Relaxed crystal structures

Na3Mg2TaO6 (C2/m), relaxed in r2SCAN:
{"group": "C2/m", "cell": {"a": 5.314, "b": 9.2, "c": 5.648, "beta": 108.28}, "sites": [["Na", "2a", 0, 0, 0], ["Na", "4g", 0, 0.3275, 0], ["Mg", "4h", 0, 0.1663, 0.5], ["Ta", "2d", 0, 0.5, 0.5], ["O", "4i", 0.2513, 0, 0.7032], ["O", "8j", 0.2263, 0.3415, 0.7036]]}

MgP2O6 (C2), relaxed in r2SCAN:
{"group": "C2", "cell": {"a": 9.628, "b": 4.521, "c": 5.554, "beta": 89.16}, "sites": [["Mg", "2a", 0, 0.4697, 0], ["P", "4c", 0.2624, 0.2901, 0.3303], ["O", "4c", 0.1419, 0.2537, 0.1688], ["O", "4c", 0.4021, 0.2069, 0.2368], ["O", "4c", 0.2691, 0.6256, 0.4195]]}

LiMgPO4 (I-4), relaxed in r2SCAN:
{"group": "I-4", "cell": {"a": 4.772, "c": 7.365}, "sites": [["P", "2a", 0, 0, 0], ["Mg", "2c", 0, 0.5, 0.25], ["Li", "2d", 0, 0.5, 0.75], ["O", "8g", 0.1836, 0.1912, 0.1196]]}

NaMgPO4 (I-4), relaxed in r2SCAN:
{"group": "I-4", "cell": {"a": 5.112, "c": 7.505}, "sites": [["P", "2a", 0, 0, 0], ["Mg", "2c", 0, 0.5, 0.25], ["Na", "2d", 0, 0.5, 0.75], ["O", "8g", 0.1396, 0.2054, 0.1162]]}

NaMgPO4 (I-4), relaxed in r2SCAN:
{"group": "I-4", "cell": {"a": 4.857, "c": 8.17}, "sites": [["P", "2a", 0, 0, 0], ["Mg", "2c", 0, 0.5, 0.25], ["Na", "2b", 0, 0, 0.5], ["O", "8g", 0.1422, 0.2186, 0.1076]]}

LiMgPO4 (I-4), relaxed in r2SCAN:
{"group": "I-4", "cell": {"a": 4.302, "c": 8.877}, "sites": [["P", "2a", 0, 0, 0], ["Mg", "2c", 0, 0.5, 0.25], ["Li", "2b", 0, 0, 0.5], ["O", "8g", 0.1864, 0.225, 0.1009]]}
